Relaxed structures from a DFT study of an N vacancy near the interface of Si4O5N2 on Si(001)

They can include metastable forms and reference structures, such as a clean host or a free molecule. Learned potentials proposed many of the starting structures, and made any amorphous part.

A periodic cell (H12N43O108Si308, net moment 1 μB), relaxed in HSE06:
471
Lattice="11.5491 11.5491 0 -11.5491 11.5491 0 -0.5436 -0.5228 28.8671" pbc="T T T"
O -0.654 18.817 0.147
O -0.619 7.274 0.184
O -11.16 11.346 0.313
O -8.243 11.319 0.341
O 0.375 11.345 0.332
O 3.258 11.284 0.275
Si -1.263 11.412 0.537
Si 10.294 11.401 0.498
Si -2.244 3.837 0.584
O 5.165 6.028 0.577
Si 4.599 7.546 0.6
Si 4.899 11.226 0.573
Si -6.601 11.251 0.63
Si -2.247 15.371 0.569
O 5.158 17.578 0.613
Si 2.193 3.556 0.663
Si -6.971 7.537 0.672
Si 2.201 15.112 0.661
Si -6.365 14.833 0.834
Si 5.181 14.84 0.832
Si -2.066 7.441 1.01
Si 2.3 7.589 1.012
Si -2.083 18.968 1.005
Si 2.277 19.128 1.036
Si -9.706 11.347 1.125
Si 1.834 11.34 1.124
O 5.592 8.091 1.77
Si -1.99 13.333 1.835
Si 9.559 13.325 1.814
O -5.997 8.075 1.86
Si 1.804 5.53 2.025
Si -1.995 9.567 1.983
Si 9.55 9.561 1.959
Si -6.077 16.797 2.027
Si 1.802 17.069 2.043
Si -6.065 13.007 2.143
Si 5.461 12.985 2.107
Si 5.469 16.786 2.054
Si -2.168 5.512 2.24
Si -9.712 13.371 2.239
Si 1.848 13.37 2.232
Si -2.155 17.044 2.234
Si -6.015 9.665 2.299
Si 5.527 9.667 2.253
Si 1.821 9.414 2.384
Si 1.815 20.969 2.387
Si 7.566 13.258 3.247
Si -3.969 13.267 3.275
Si -0.198 1.852 3.414
Si -4.157 5.598 3.429
Si -0.138 5.559 3.431
Si -3.934 9.646 3.402
Si 7.606 9.651 3.376
Si -0.185 13.404 3.417
Si -4.154 17.146 3.412
Si -0.139 17.099 3.441
Si 3.656 5.563 3.503
Si -0.203 9.446 3.525
Si 3.652 17.108 3.522
Si -0.215 20.996 3.516
Si -7.853 13.269 3.636
Si 3.703 13.267 3.631
Si -7.863 9.566 3.747
Si 3.699 9.556 3.728
Si -4.052 7.605 4.715
Si 7.496 7.607 4.695
Si -4.055 15.197 4.739
Si 7.493 15.185 4.731
Si -0.191 7.492 4.821
Si -0.18 11.443 4.786
Si 11.361 11.442 4.783
Si -3.966 11.479 4.827
Si 7.578 11.479 4.81
Si -0.193 19.043 4.817
Si -0.169 3.699 4.858
Si 3.702 7.511 4.873
Si -7.847 15.235 4.913
Si -0.165 15.244 4.869
Si 3.702 15.227 4.92
Si 3.698 19.063 4.882
Si 3.647 11.437 5.045
Si -7.909 11.447 5.059
Si -2.141 7.528 6.14
Si -2.145 19.08 6.132
Si -2.136 3.694 6.157
Si 1.749 3.681 6.234
Si 1.74 7.531 6.188
Si -5.91 7.554 6.191
Si 5.643 7.553 6.182
Si -5.892 11.424 6.226
Si -2.068 11.44 6.193
Si 5.659 11.422 6.219
Si 9.472 11.44 6.186
Si -5.907 15.219 6.218
Si -2.135 15.246 6.163
Si 1.751 15.227 6.242
Si 5.645 15.216 6.218
Si 1.735 19.081 6.191
Si -9.885 11.432 6.255
Si 1.675 11.43 6.251
Si -2.131 5.623 7.539
Si -2.103 9.477 7.511
Si 1.713 9.473 7.535
Si 5.62 9.479 7.55
Si 9.443 9.477 7.506
Si -2.13 17.177 7.538
Si 1.709 21.023 7.537
Si 1.724 1.78 7.611
Si -5.901 5.623 7.554
Si 1.747 5.625 7.577
Si -5.931 9.481 7.556
Si -5.924 13.315 7.596
Si -2.095 13.339 7.571
Si 1.728 13.323 7.613
Si 5.626 13.311 7.594
Si 9.453 13.338 7.567
Si -5.901 17.174 7.552
Si 1.747 17.175 7.58
Si -4.015 5.629 8.947
Si -0.194 5.631 8.921
Si 3.698 5.632 8.915
Si -7.901 9.497 8.872
Si -4.009 9.49 8.91
Si -0.189 9.486 8.901
Si 3.652 9.496 8.869
Si 7.54 9.49 8.907
Si -7.871 13.301 8.921
Si -4.013 13.308 8.943
Si 3.681 13.301 8.922
Si 7.537 13.307 8.941
Si -4.015 17.179 8.946
Si -0.195 17.182 8.922
Si 3.699 17.182 8.917
Si -0.193 21.035 8.9
Si -0.186 1.779 8.954
Si -0.183 13.328 8.956
Si -0.174 -0.16 10.309
Si -4.026 3.681 10.272
Si -0.173 3.697 10.29
Si -7.889 7.598 10.254
Si -4.017 7.582 10.278
Si -0.174 7.587 10.267
Si 3.66 7.598 10.251
Si 7.532 7.583 10.276
Si -7.889 11.381 10.286
Si -4.024 11.39 10.32
Si -0.174 11.388 10.31
Si 3.661 11.381 10.284
Si 7.526 11.389 10.318
Si -7.864 15.226 10.259
Si -4.026 15.232 10.272
Si -0.173 15.247 10.29
Si 3.685 15.227 10.26
Si -0.174 19.138 10.269
Si -2.11 3.647 11.611
Si 1.771 3.66 11.632
Si -2.086 7.61 11.624
Si 1.746 7.563 11.648
Si -5.966 7.664 11.605
Si 5.583 7.663 11.604
Si -5.949 15.235 11.624
Si -2.11 15.197 11.611
Si 1.77 15.214 11.634
Si 5.6 15.236 11.624
Si -2.086 19.16 11.623
Si -9.787 11.379 11.686
Si -5.982 11.391 11.662
Si -2.092 11.397 11.681
Si 1.763 11.382 11.684
Si 5.568 11.392 11.661
Si 9.457 11.397 11.68
Si 1.746 19.112 11.652
Si -2.065 5.617 12.834
Si -6.01 5.698 12.839
Si 5.54 5.697 12.838
Si -2.064 17.167 12.833
Si 1.758 5.592 12.955
Si -5.983 13.312 13.015
Si 5.566 13.313 13.014
Si 1.757 17.142 12.963
Si -2.103 1.765 13.051
Si 1.745 1.757 13.056
Si -9.749 9.463 13.08
Si -5.932 9.526 13.11
Si -2.101 9.497 13.073
Si 1.801 9.464 13.075
Si 5.616 9.526 13.107
Si 9.449 9.497 13.072
Si -2.105 13.315 13.051
Si 1.746 13.311 13.055
Si -4.032 5.78 14.028
Si -4.03 17.326 14.027
Si -0.21 5.444 14.24
Si -0.215 16.999 14.247
Si 3.697 5.678 14.298
Si 3.7 17.226 14.303
Si -0.185 1.711 14.439
Si -0.153 9.424 14.396
Si -4.066 13.28 14.379
Si -0.186 13.267 14.435
Si 7.484 13.282 14.375
Si -7.876 13.366 14.431
Si 3.673 13.369 14.43
Si -0.155 20.971 14.4
Si -7.836 9.461 14.525
Si 3.711 9.461 14.52
Si -3.993 9.627 14.514
Si 7.556 9.629 14.51
Si -4.218 3.87 15.278
Si -4.218 15.418 15.279
Si -0.124 7.366 15.523
Si -0.131 18.917 15.538
Si -4.014 7.544 15.581
Si 7.534 7.545 15.574
Si 3.606 3.815 15.735
Si 3.61 15.364 15.742
Si -0.264 3.622 15.824
Si -11.74 11.315 15.811
Si -0.19 11.323 15.803
Si -7.82 11.454 15.812
Si 3.728 11.455 15.806
Si -0.271 15.175 15.827
Si -7.806 7.472 15.868
Si 3.741 7.473 15.863
Si 7.617 11.543 16.05
Si -3.933 11.541 16.057
Si -2.479 3.868 16.741
Si -2.06 7.081 16.773
Si -2.488 15.419 16.752
Si -5.93 15.999 16.784
Si 5.626 15.996 16.794
Si -2.074 18.632 16.785
Si -5.758 6.797 16.947
Si 5.789 6.801 16.937
Si 1.691 6.88 16.916
Si 1.692 18.432 16.921
Si -9.807 11.741 17.019
Si 1.741 11.746 17.012
H -9.828 13.24 17.011
H 1.723 13.246 17.004
Si 1.701 4.376 17.056
Si 1.697 15.93 17.051
Si -5.98 11.516 17.312
Si 5.57 11.521 17.3
N -2.252 5.43 17.419
N -2.271 16.982 17.431
Si -1.873 11.515 17.475
Si 9.669 11.511 17.48
O -3.248 2.755 17.753
O -3.259 14.307 17.765
O 1.38 7.841 18.219
O -6.201 10.121 18.208
O 5.356 10.129 18.2
O 1.389 19.384 18.233
O -5.517 15.501 18.328
O 6.051 15.498 18.337
N -1.785 7.64 18.408
O -2.077 10.234 18.449
N -5.909 12.898 18.428
N 5.639 12.906 18.411
N -1.822 19.193 18.424
O -1.309 1.111 18.538
O 1.981 3.715 18.542
O -5.242 6.979 18.5
O 6.311 6.991 18.486
O 9.434 10.241 18.464
O -1.313 12.659 18.544
O 1.963 15.276 18.54
Si 6.906 14.14 18.59
Si -4.658 14.151 18.598
Si -1.846 6.018 18.952
Si -1.872 17.568 18.968
Si 1.839 11.514 19.349
Si -2.157 8.945 19.419
Si -9.709 11.505 19.358
Si -2.19 20.5 19.437
O -0.417 5.464 19.473
O 3.414 8.685 19.54
Si 4.417 9.963 19.537
O -0.438 17.018 19.475
O -8.136 8.677 19.576
Si -7.127 9.95 19.555
N -7.995 11.454 19.615
N 3.553 11.469 19.596
Si 1.811 8.384 19.671
Si 1.806 19.927 19.69
Si -7.015 12.876 19.793
Si 4.533 12.891 19.775
N 1.043 1.497 19.944
Si -4.399 7.075 19.885
N 1.041 13.051 19.94
Si -4.42 18.62 19.887
Si -0.681 1.323 20.039
Si 1.921 3.049 20.023
N -3.742 8.679 20.018
N 1.193 10.002 20.043
Si -0.681 12.869 20.043
Si 1.911 14.607 20.019
N -3.052 5.942 20.136
N 7.783 8.673 20.058
N -10.364 9.996 20.05
O 7.426 13.823 20.079
O -4.156 13.872 20.101
N -3.08 17.485 20.152
N -8.071 14.077 20.571
N 3.475 14.096 20.552
O 1.369 7.116 20.67
O 1.344 18.664 20.686
Si 0.455 5.721 20.821
O -1.163 9.037 20.751
O -6.134 9.716 20.807
O 5.382 9.726 20.805
O -3.994 11.258 20.824
Si 0.426 17.268 20.828
O -1.181 20.59 20.757
O -1.4 2.491 20.909
H -5.402 6.849 20.93
H 6.113 6.826 20.908
O 7.545 11.228 20.899
O -0.917 11.546 20.93
O 10.616 11.546 20.914
O -1.41 14.038 20.904
O 1.326 4.308 20.963
O 1.308 15.859 20.965
Si 6.974 9.731 21.117
Si -4.533 9.753 21.073
Si -0.081 10.193 21.186
Si -4.509 12.746 21.234
Si 7.042 12.736 21.24
Si -0.099 21.746 21.182
N -6.188 12.717 21.341
N 5.361 12.741 21.32
Si -2.517 5.668 21.743
Si -2.558 17.214 21.763
N -0.781 5.905 22.043
N -0.818 17.44 22.043
H -8.655 12.075 22.087
H 2.897 12.105 22.074
Si -7.675 13.164 22.073
Si 3.877 13.193 22.055
O -2.888 4.173 22.225
O -2.903 15.709 22.246
Si -2.295 2.677 22.272
Si -2.293 14.218 22.274
O -3.569 13.223 22.457
O 7.972 13.242 22.458
O -3.452 6.706 22.564
O -4.241 9.274 22.604
O -3.476 18.256 22.604
O 7.18 9.225 22.654
O 0.569 10.346 22.679
O -11.008 10.373 22.675
O 5.547 7.284 23.207
Si -4.324 7.825 23.322
Si 7.088 7.761 23.343
O -5.91 7.439 23.377
O -1.391 2.425 23.578
O -7.592 13.584 23.649
O 3.964 13.631 23.624
O -1.371 13.952 23.567
Si -0.566 6.174 23.736
H 1.219 16.299 23.732
Si -0.623 17.733 23.731
H 1.175 4.63 23.795
Si 4.218 6.628 23.854
O 3.1 7.818 24.016
O -0.674 7.745 24.142
O -0.773 19.317 24.072
Si -10.543 10.888 24.168
Si 1.063 10.872 24.164
N 0.866 5.434 24.324
O 2.546 11.523 24.335
N 0.819 17.017 24.32
H -4.444 4.388 24.361
O -1.899 5.561 24.445
O -8.319 8.084 24.357
O -9.036 11.483 24.371
H -4.399 15.764 24.428
O -1.954 17.139 24.464
O 0.05 0.546 24.642
O 0.079 12.061 24.636
Si -6.834 7.519 24.702
N -3.715 7.764 24.922
Si -7.953 12.575 24.916
Si 3.605 12.627 24.894
Si -1.032 13.182 24.945
Si -1.082 1.647 24.957
N 7.577 7.714 24.985
N 1.017 9.458 25.142
N 0.877 21.031 25.135
N -4.414 4.968 25.186
N -4.465 16.461 25.152
O 4.57 5.977 25.324
Si -3.147 6.114 25.319
Si -3.241 17.643 25.322
O -6.922 6.039 25.39
Si 2.347 8.382 25.353
Si -0.524 8.756 25.41
O 9.755 9.878 25.438
O -6.62 11.804 25.419
O 4.938 11.866 25.407
Si -0.647 20.302 25.353
O -1.666 9.897 25.523
Si -9.355 8.494 25.557
O -2.302 12.44 25.62
O 9.194 12.43 25.6
N -6.167 8.629 25.835
O -0.583 2.767 26.001
Si 1.365 5.537 25.977
Si -4.485 8.837 26.044
N 7.225 10.538 26.041
N -4.249 10.552 26.033
O -0.514 14.305 25.974
Si 1.329 17.095 25.968
O -8.493 13.482 26.141
O 3.054 13.532 26.115
Si -5.837 16.677 26.136
Si -5.79 5.16 26.182
O 1.896 7.055 26.181
Si 6.894 8.826 26.165
O 3.429 9.236 26.163
Si 8.867 10.977 26.244
O 1.797 18.62 26.221
Si -2.612 10.994 26.277
O 2.472 4.436 26.395
O 2.471 16.03 26.391
O -8.59 9.364 26.67
Si -5.603 11.464 26.656
Si 5.917 11.504 26.665
O -0.669 19.44 26.714
O -0.558 7.912 26.782
N -6.454 15.22 26.81
N 5.107 15.246 26.809
N -2.64 6.203 26.936
N -2.701 17.698 26.93
N 0.024 5.249 27.023
Si -8.144 14.817 27.024
Si 3.41 14.859 27.011
N -0.016 16.786 27.005
Si 4.742 9.02 27.063
Si -7.093 9.102 27.188
O -5.065 12.85 27.302
O 6.482 12.871 27.317
Si -0.403 15.144 27.344
O -5.279 17.625 27.348
Si -0.4 3.611 27.36
O -5.219 6.038 27.433
Si -1.053 6.517 27.448
Si -1.111 18.042 27.412
O -4.089 8.391 27.56
O 7.505 8.37 27.62
O 9.211 10.983 27.835
Si -3.891 6.811 27.948
N -6.446 10.542 27.887
N 5.081 10.549 27.86
O -2.343 11.015 27.877
Si -5.478 14.297 27.941
Si 6.076 14.322 27.947
Si -3.93 18.318 27.952
O 4.359 7.882 28.14
O 0.709 2.826 28.219
O -7.168 7.898 28.245
O 0.707 14.389 28.227
O -1.664 3.616 28.334
O -1.691 15.097 28.284
O -4.119 3.445 28.511
H 1.221 7.303 28.529
O -4.139 14.992 28.518
H 1.205 18.832 28.549
N -8.366 14.528 28.736
N 3.187 14.552 28.724

A periodic cell (H12N43O108Si308, charge -1), relaxed in HSE06:
471
Lattice="11.5491 11.5491 0 -11.5491 11.5491 0 -0.5436 -0.5228 28.8671" pbc="T T T"
O -0.654 7.312 0.174
O -0.687 18.902 0.153
O 0.244 11.303 0.337
O -8.26 11.321 0.352
O -11.175 11.361 0.36
Si -1.38 11.424 0.548
Si -2.259 3.828 0.584
O 5.081 6.159 0.583
Si -6.619 11.262 0.636
Si 10.271 11.427 0.553
Si 2.225 15.068 0.648
Si -2.272 15.411 0.568
O 5.158 17.547 0.619
Si 2.184 3.554 0.655
Si -6.968 7.507 0.683
Si 6.462 11.223 0.716
Si 4.491 7.665 0.773
Si 5.231 14.706 0.813
Si -6.365 14.898 0.828
Si -2.166 19.137 0.907
Si -2.098 7.448 1.015
Si 1.75 11.226 1.009
Si 2.28 19.103 1.047
Si 2.207 7.553 1.141
Si -9.718 11.344 1.15
O -5.982 8.076 1.844
Si 9.539 13.342 1.842
Si -2.009 13.367 1.847
O 5.585 8.131 1.885
Si -2.048 9.571 2.002
Si 9.516 9.632 2.016
Si 5.457 16.7 2.029
Si -6.114 16.88 2
Si 1.79 17.037 2.033
Si 1.752 5.479 2.074
Si -6.069 13.05 2.122
Si 1.903 13.27 2.149
Si -2.237 17.166 2.143
Si -2.209 5.512 2.238
Si 5.61 12.902 2.186
Si -9.709 13.376 2.247
Si -6.03 9.662 2.302
Si 5.66 9.738 2.328
Si 1.779 9.424 2.435
Si 1.812 20.952 2.393
Si -3.981 13.287 3.28
Si 7.611 13.344 3.344
Si -0.198 1.867 3.417
Si -4.188 5.592 3.438
Si -3.965 9.646 3.427
Si -0.144 13.38 3.368
Si -0.196 17.128 3.374
Si -4.184 17.189 3.404
Si -0.189 5.542 3.454
Si 3.633 5.569 3.512
Si -0.249 9.463 3.549
Si 7.654 9.647 3.525
Si 3.644 17.072 3.508
Si -0.215 20.995 3.521
Si 3.745 13.229 3.592
Si -7.846 13.28 3.635
Si 3.721 9.589 3.695
Si -7.869 9.55 3.75
Si -4.071 7.599 4.722
Si -4.062 15.226 4.723
Si -0.21 7.493 4.825
Si 7.512 7.599 4.764
Si 11.367 11.448 4.786
Si -3.978 11.495 4.83
Si -0.193 11.459 4.794
Si 7.521 15.228 4.806
Si -0.173 15.251 4.801
Si -0.197 19.037 4.809
Si -0.182 3.695 4.886
Si 3.693 7.541 4.854
Si 7.613 11.527 4.872
Si -7.843 15.242 4.919
Si 3.694 15.19 4.896
Si 3.698 19.038 4.872
Si -7.906 11.446 5.049
Si 3.648 11.438 5.049
Si -2.154 7.528 6.148
Si -2.127 15.246 6.134
Si -2.122 3.715 6.217
Si 1.75 3.691 6.239
Si -5.922 7.549 6.198
Si 1.736 7.541 6.179
Si 5.625 7.558 6.193
Si -5.898 11.43 6.229
Si 1.673 11.432 6.248
Si 5.661 11.434 6.231
Si -2.08 11.454 6.197
Si 9.501 11.456 6.226
Si -5.903 15.232 6.218
Si 1.737 15.235 6.207
Si 5.629 15.217 6.225
Si -2.125 19.065 6.162
Si 1.734 19.071 6.18
Si -9.88 11.438 6.252
Si -2.109 9.483 7.508
Si 1.707 9.477 7.533
Si 9.454 9.477 7.519
Si -2.112 17.159 7.544
Si 1.711 21.021 7.525
Si 1.727 1.785 7.613
Si -2.12 5.642 7.572
Si 1.748 5.638 7.577
Si -5.937 9.482 7.555
Si 5.617 9.487 7.555
Si -5.925 13.324 7.594
Si 1.715 13.336 7.596
Si 5.62 13.317 7.606
Si 9.467 13.348 7.605
Si -2.102 13.353 7.567
Si -5.909 17.181 7.559
Si 1.746 17.169 7.571
Si 5.635 17.169 7.562
Si -0.182 5.646 8.939
Si 3.696 5.636 8.921
Si -7.905 9.498 8.869
Si -4.013 9.492 8.908
Si -0.193 9.49 8.899
Si 3.647 9.501 8.868
Si 7.541 9.489 8.909
Si -7.869 13.308 8.921
Si -4.015 13.314 8.942
Si -0.188 13.332 8.949
Si 3.668 13.309 8.917
Si -4.011 17.177 8.94
Si -0.185 17.173 8.928
Si 3.69 17.182 8.92
Si -0.182 21.034 8.905
Si -0.171 1.788 8.975
Si -4.022 5.629 8.954
Si 7.534 13.308 8.952
Si -0.167 -0.16 10.314
Si -4.027 3.682 10.28
Si -0.164 3.707 10.302
Si -7.894 7.6 10.252
Si -4.021 7.585 10.279
Si -0.169 7.599 10.277
Si 3.66 7.603 10.252
Si 7.537 7.581 10.274
Si -7.889 11.384 10.281
Si -4.025 11.392 10.316
Si -0.177 11.393 10.305
Si 3.654 11.387 10.28
Si 7.524 11.387 10.322
Si -7.866 15.23 10.263
Si -4.028 15.235 10.274
Si -0.168 15.242 10.294
Si 3.681 15.227 10.262
Si -0.168 19.135 10.269
Si -2.108 3.649 11.614
Si 1.777 3.666 11.642
Si -2.087 7.612 11.623
Si -5.97 7.666 11.604
Si 5.586 7.663 11.601
Si -5.95 15.237 11.625
Si -2.109 15.196 11.61
Si 1.773 15.209 11.637
Si 5.597 15.235 11.626
Si -2.082 19.159 11.621
Si 1.751 7.569 11.654
Si -9.781 11.381 11.688
Si -5.983 11.392 11.659
Si -2.093 11.397 11.677
Si 1.76 11.382 11.682
Si 5.563 11.392 11.657
Si 9.46 11.396 11.679
Si 1.747 19.112 11.654
Si -2.064 5.62 12.835
Si -6.011 5.699 12.837
Si 5.54 5.699 12.838
Si -2.061 17.166 12.831
Si -2.101 1.765 13.049
Si 1.761 5.597 12.961
Si -5.984 13.311 13.013
Si -2.104 13.314 13.048
Si 5.565 13.31 13.012
Si 1.759 17.141 12.959
Si 1.75 1.759 13.058
Si -9.744 9.465 13.079
Si -5.934 9.527 13.109
Si -2.102 9.497 13.071
Si 1.802 9.467 13.078
Si 5.617 9.525 13.104
Si 9.452 9.496 13.069
Si 1.748 13.306 13.055
Si -4.032 5.78 14.025
Si -4.029 17.327 14.023
Si -0.209 5.446 14.242
Si -0.209 16.993 14.242
Si 3.7 5.678 14.302
Si 3.699 17.226 14.301
Si -0.181 1.713 14.435
Si -0.154 9.421 14.394
Si -4.066 13.279 14.373
Si -0.183 13.261 14.432
Si 7.485 13.279 14.372
Si -7.874 13.364 14.433
Si 3.674 13.364 14.429
Si -0.15 20.974 14.395
Si -7.835 9.46 14.525
Si 3.714 9.459 14.519
Si -3.993 9.627 14.512
Si 7.558 9.627 14.505
Si -4.218 3.868 15.271
Si -4.218 15.416 15.272
Si -0.123 7.365 15.527
Si -0.118 18.916 15.523
Si -4.015 7.543 15.578
Si -4.013 19.093 15.571
Si 3.608 3.813 15.738
Si 3.608 15.361 15.734
Si -0.264 3.621 15.823
Si -11.736 11.32 15.806
Si -0.189 11.316 15.8
Si -7.82 11.452 15.813
Si 3.73 11.45 15.805
Si -0.265 15.168 15.822
Si -7.805 7.47 15.868
Si 3.744 7.472 15.865
Si 7.62 11.538 16.047
Si -3.933 11.541 16.051
Si -2.482 3.864 16.736
Si -2.482 15.413 16.736
Si -2.064 7.074 16.77
Si -5.927 15.996 16.782
Si 5.622 15.994 16.782
Si -2.059 18.63 16.762
Si -5.758 6.794 16.943
Si 5.792 6.796 16.934
Si 1.694 6.876 16.917
Si 1.694 18.429 16.92
Si -9.806 11.739 17.021
Si 1.743 11.736 17.01
H -9.825 13.238 17.017
H 1.723 13.236 17.005
Si 1.701 4.373 17.056
Si 1.701 15.923 17.051
Si -5.978 11.516 17.309
Si 5.573 11.51 17.296
N -2.257 5.424 17.419
N -2.247 16.978 17.403
Si -1.874 11.512 17.466
Si 9.677 11.516 17.473
O -3.255 2.752 17.746
O -3.255 14.309 17.757
O 1.386 7.831 18.226
O -6.193 10.123 18.208
O 5.358 10.116 18.195
O 1.39 19.387 18.227
O -5.511 15.499 18.327
O 6.041 15.494 18.325
N -1.794 7.634 18.405
O -2.086 10.232 18.441
O 9.471 10.234 18.445
N -5.909 12.901 18.421
N 5.641 12.896 18.406
N -1.782 19.187 18.399
O -1.313 1.119 18.534
O 1.973 3.713 18.544
O -5.245 6.967 18.498
O 6.309 6.972 18.486
O -1.31 12.662 18.526
O 1.98 15.257 18.535
Si -4.652 14.147 18.591
Si 6.898 14.14 18.581
Si -1.839 17.562 18.937
Si -1.854 6.013 18.953
Si 1.843 11.498 19.347
Si -2.169 8.941 19.41
Si -9.708 11.502 19.36
Si -2.161 20.488 19.41
O -0.424 5.459 19.474
Si 4.428 9.946 19.539
O -0.409 17.008 19.457
O -8.132 8.676 19.563
O 3.419 8.672 19.554
Si -7.124 9.951 19.551
N 3.558 11.448 19.593
N -7.993 11.455 19.608
Si 1.815 8.374 19.679
Si 1.813 19.924 19.685
Si -7.015 12.879 19.787
Si 4.537 12.872 19.771
N 1.04 1.493 19.947
Si -4.405 7.065 19.885
N 1.046 13.037 19.935
Si -4.397 18.608 19.872
Si -0.685 1.319 20.038
Si 1.916 3.046 20.025
N -3.752 8.671 20.013
N 7.804 8.665 20.006
N 1.192 9.99 20.042
Si -0.679 12.865 20.027
Si 1.924 14.588 20.014
N -3.058 5.933 20.139
N -10.356 9.992 20.056
O 7.412 13.848 20.077
O -4.143 13.854 20.088
N -3.05 17.472 20.112
N -8.075 14.075 20.568
N 3.483 14.07 20.555
O 1.363 7.109 20.677
O -1.172 9.026 20.738
O 1.364 18.653 20.676
O -1.168 20.575 20.743
Si 0.444 5.717 20.824
O -6.141 9.713 20.808
O 5.413 9.709 20.794
O -3.999 11.244 20.824
O 7.56 11.238 20.818
Si 0.452 17.254 20.815
O -1.399 2.479 20.923
H -5.409 6.841 20.929
H 6.147 6.826 20.911
O -0.936 11.533 20.89
O 10.606 11.532 20.892
O -1.396 14.028 20.904
O 1.325 4.308 20.965
O 1.331 15.846 20.955
Si -4.54 9.741 21.074
Si 7.013 9.735 21.067
Si -0.098 10.188 21.168
Si -4.506 12.736 21.226
Si 7.045 12.73 21.213
Si -0.1 21.742 21.179
N -6.185 12.722 21.332
N 5.368 12.707 21.311
Si -2.524 5.655 21.747
Si -2.523 17.192 21.721
N -0.788 5.902 22.047
N -0.788 17.412 22.03
H -8.639 12.06 22.082
H 2.907 12.064 22.062
Si -7.673 13.16 22.07
Si 3.887 13.151 22.056
O -2.89 4.158 22.231
O -2.906 15.7 22.204
Si -2.302 2.66 22.283
Si -2.295 14.213 22.266
O -3.565 13.211 22.446
O 7.967 13.218 22.442
O -3.446 18.24 22.529
O -3.464 6.687 22.568
O -4.25 9.256 22.602
O 7.298 9.253 22.595
O -11.03 10.391 22.675
O 0.528 10.365 22.661
O 5.638 7.381 23.321
Si -4.338 7.808 23.326
Si 7.22 7.795 23.304
O -5.923 7.422 23.376
O -1.43 2.397 23.605
O -7.604 13.597 23.637
O 3.987 13.566 23.627
O -1.396 13.978 23.577
H 1.431 5.013 23.721
Si -0.591 6.213 23.74
Si -0.589 17.681 23.729
H 1.261 16.25 23.752
O -0.802 7.794 24.084
O -0.744 19.26 24.092
Si -10.573 10.897 24.177
Si 0.996 10.888 24.153
O -8.328 8.068 24.345
O 3.265 8.093 24.339
O 2.486 11.517 24.32
N 0.851 16.972 24.327
H -4.448 4.364 24.365
N 0.868 5.56 24.356
O -9.081 11.528 24.368
H -4.477 15.877 24.405
O -1.909 17.049 24.448
O -1.896 5.56 24.465
O 0.021 12.08 24.628
O 0.003 0.53 24.678
Si -6.849 7.493 24.703
Si 4.731 7.479 24.661
N -3.737 7.753 24.927
Si -7.994 12.612 24.916
Si 3.599 12.56 24.893
N -3.714 19.261 24.89
Si -1.138 1.624 24.992
Si -1.082 13.203 24.958
N 0.9 9.478 25.117
N 0.874 21.021 25.113
N -4.425 4.954 25.182
N -4.429 16.48 25.212
O 4.613 6.009 25.35
Si -3.164 6.102 25.325
Si -3.162 17.628 25.302
O -6.935 6.008 25.381
Si -0.628 8.771 25.372
O 4.891 11.719 25.385
O -6.685 11.809 25.427
Si -0.645 20.285 25.351
Si -9.363 8.48 25.545
O -1.755 9.917 25.525
O 9.761 9.864 25.451
Si 2.27 8.55 25.556
O 9.138 12.385 25.617
O -2.36 12.462 25.622
O 5.444 8.506 25.699
N -6.194 8.603 25.841
O -0.666 2.757 26.036
Si 1.371 5.626 26.012
Si -4.516 8.831 26.043
N -4.313 10.552 26.016
O -0.564 14.315 25.998
Si 1.338 17.073 25.983
Si 7.017 8.662 26.127
O -8.524 13.549 26.121
O 3.076 13.489 26.108
Si -5.802 5.132 26.182
N 7.228 10.4 26.163
Si -5.813 16.711 26.192
O 1.809 18.6 26.211
O 1.892 7.143 26.291
Si 8.856 10.932 26.29
Si -2.689 11.019 26.279
O 2.482 4.518 26.404
O 2.465 15.993 26.423
O 3.071 9.563 26.494
O -0.62 7.906 26.73
O -8.61 9.351 26.665
Si 5.875 11.4 26.657
Si -5.663 11.456 26.655
O -0.625 19.463 26.733
N -6.46 15.242 26.806
N 5.111 15.213 26.801
N -2.673 6.186 26.945
N -2.705 17.797 26.93
N 0.007 5.273 27.013
Si 3.422 14.814 27.017
Si -8.156 14.874 27.019
N -0.026 16.803 27.014
O 6.505 12.83 27.144
Si -7.12 9.078 27.196
O -5.128 12.839 27.301
Si -0.414 3.631 27.366
O -5.245 6.027 27.428
Si -1.088 6.524 27.443
Si -0.403 15.158 27.363
O -5.299 17.637 27.432
Si -1.11 18.077 27.43
O -4.11 8.386 27.556
Si -4.007 18.597 27.777
N -6.479 10.523 27.89
O 9.253 10.942 27.86
O -2.452 11.044 27.884
Si 6.1 14.228 27.884
Si -5.491 14.303 27.926
Si -3.922 6.805 27.951
Si 3.635 9.75 27.978
N 5.024 10.728 27.996
O 0.723 2.844 28.189
O -7.197 7.871 28.248
O 0.734 14.393 28.201
O -1.658 15.136 28.342
O -4.094 3.365 28.446
O -1.633 3.666 28.396
O -4.115 14.955 28.45
O 4.031 8.239 28.451
H 1.205 7.265 28.627
H 1.218 18.81 28.555
N 3.218 14.478 28.726
N -8.371 14.569 28.731
O 2.415 10.437 28.813
